Relaxed structures from a DFT study of the aqueous cleavage of the Si-N bond of Si(OH)3-NHSi(OH)3 (a cluster model of silicon nitride) by F⁻; 3 further explicit waters

They can include metastable forms and fragments. Learned potentials proposed many of the starting structures.

The reactants' complex (1 F, 13 H, 1 N, 9 O and 2 Si atoms, charge -1, singlet), relaxed in B3LYP-D4 in a continuum of water:
26
pbc="F F F"
O 1.605 -0.047 0.664
Si 0.982 1.431 1.04
O 2.167 2.562 1.152
O 0.331 1.392 2.539
N -0.133 1.873 -0.19
Si -1.263 0.935 -1.075
O -1.76 -0.34 -0.175
O -2.478 1.969 -1.477
O -0.7 0.323 -2.49
F -1.546 -0.346 2.352
O 1.498 -1.177 -1.826
O -0.542 -2.801 -0.666
O 0.401 -2.093 1.909
H 1.25 -0.833 1.175
H 2.658 2.795 0.35
H -0.448 0.761 2.595
H -0.197 2.878 -0.361
H -1.742 -0.302 0.836
H -3.091 1.71 -2.181
H 0.104 -0.245 -2.407
H 1.699 -0.739 -0.963
H 2.326 -1.185 -2.328
H -1.082 -1.986 -0.554
H 0.232 -2.479 -1.169
H 0.104 -2.52 1.074
H -0.376 -1.538 2.176

The products' complex (1 F, 13 H, 1 N, 9 O and 2 Si atoms, charge -1, singlet), relaxed in B3LYP-D4 in a continuum of water:
26
pbc="F F F"
O 0.609 -0.913 1.353
Si -0.917 -0.658 1.724
O -1.454 0.894 1.585
O -1.137 -1.036 3.33
N -1.953 -1.614 0.68
Si 0.344 -0.975 -2.074
O 0.514 0.648 -2.167
O 1.298 -1.643 -0.957
O -1.23 -1.333 -1.921
F 0.799 -1.589 -3.498
O 2.312 1.069 1.465
O 2.691 1.698 -1.123
O -1.449 2.081 -0.867
H 2.697 2.665 -1.19
H -1.461 1.311 0.686
H -2.015 -0.867 3.704
H -1.837 -2.625 0.778
H 1.36 1.061 -1.814
H 1.044 -1.378 0.019
H -1.562 -1.421 -0.963
H -2.951 -1.414 0.771
H 1.658 0.299 1.461
H 2.59 1.501 -0.151
H -2.287 1.923 -1.328
H 3.11 0.726 1.894
H -0.774 1.592 -1.395

An intermediate (1 F, 13 H, 1 N, 9 O and 2 Si atoms, charge -1, singlet), relaxed in B3LYP-D4 in a continuum of water:
26
pbc="F F F"
O 1.958 -1.916 -0.072
Si 2.032 -0.283 0.029
O 1.938 0.207 1.601
O 3.538 -0.004 -0.596
N 0.781 0.503 -0.826
Si -0.511 1.578 -0.358
O -0.674 3.11 -1.038
O 0.389 2.205 1.004
O -1.75 1.036 0.673
F -1.48 0.932 -1.746
O -0.748 -0.846 2.457
O -0.548 -2.781 0.447
O -1.937 -1.738 -1.733
H 1.06 -2.308 0.106
H 1.408 1.054 1.634
H 3.796 0.922 -0.716
H 0.633 0.103 -1.753
H -1.196 3.106 -1.852
H -0.144 2.709 1.634
H -2.493 0.628 0.205
H 0.202 -0.622 2.45
H -1.154 -0.146 1.893
H -0.717 -2.162 1.196
H -1.064 -2.412 -0.309
H -1.767 -0.77 -1.788
H -1.552 -2.105 -2.543

An intermediate (1 F, 13 H, 1 N, 9 O and 2 Si atoms, charge -1, singlet), relaxed in B3LYP-D4 in a continuum of water:
26
pbc="F F F"
O 0.725 -0.409 1.273
Si -0.77 0.115 1.287
O -1.016 1.731 1.304
O -1.702 -0.4 2.546
N -1.542 -0.514 -0.229
Si -0.585 -0.673 -1.992
O -1.821 -1.73 -2.39
O -0.818 0.985 -2.161
O 0.786 -1.233 -1.261
F 0.112 -0.803 -3.548
O 2.617 1.318 0.514
O 0.581 2.846 -0.576
O 1.6 -2.056 3.177
H 0.169 2.247 -1.235
H -0.46 2.26 0.672
H -1.591 -1.315 2.844
H -1.86 -1.473 -0.046
H -1.748 -2.083 -3.289
H -0.578 1.303 -3.045
H 0.861 -1.041 -0.288
H -2.41 0 -0.415
H 1.949 0.639 0.821
H 1.401 2.376 -0.289
H 1.271 -1.423 2.478
H 3.167 0.853 -0.134
H 1.662 -1.522 3.982

A reactant or product on its own (7 H, 1 N, 6 O and 2 Si atoms, singlet), relaxed in B3LYP-D4 in a continuum of water:
16
pbc="F F F"
O -0.896 0.297 1.94
Si 0.588 0.713 1.385
O 0.859 2.322 1.573
O 1.784 0.12 2.341
N 0.717 0.187 -0.244
Si -0.351 -0.601 -1.319
O -1.67 -0.917 -0.385
O -0.733 0.26 -2.66
O 0.286 -1.947 -2.003
H -1.456 -0.188 1.298
H 0.291 2.936 1.086
H 1.889 -0.842 2.39
H 1.627 0.395 -0.664
H -2.486 -1.257 -0.782
H -1.093 1.152 -2.542
H 0.642 -2.63 -1.414
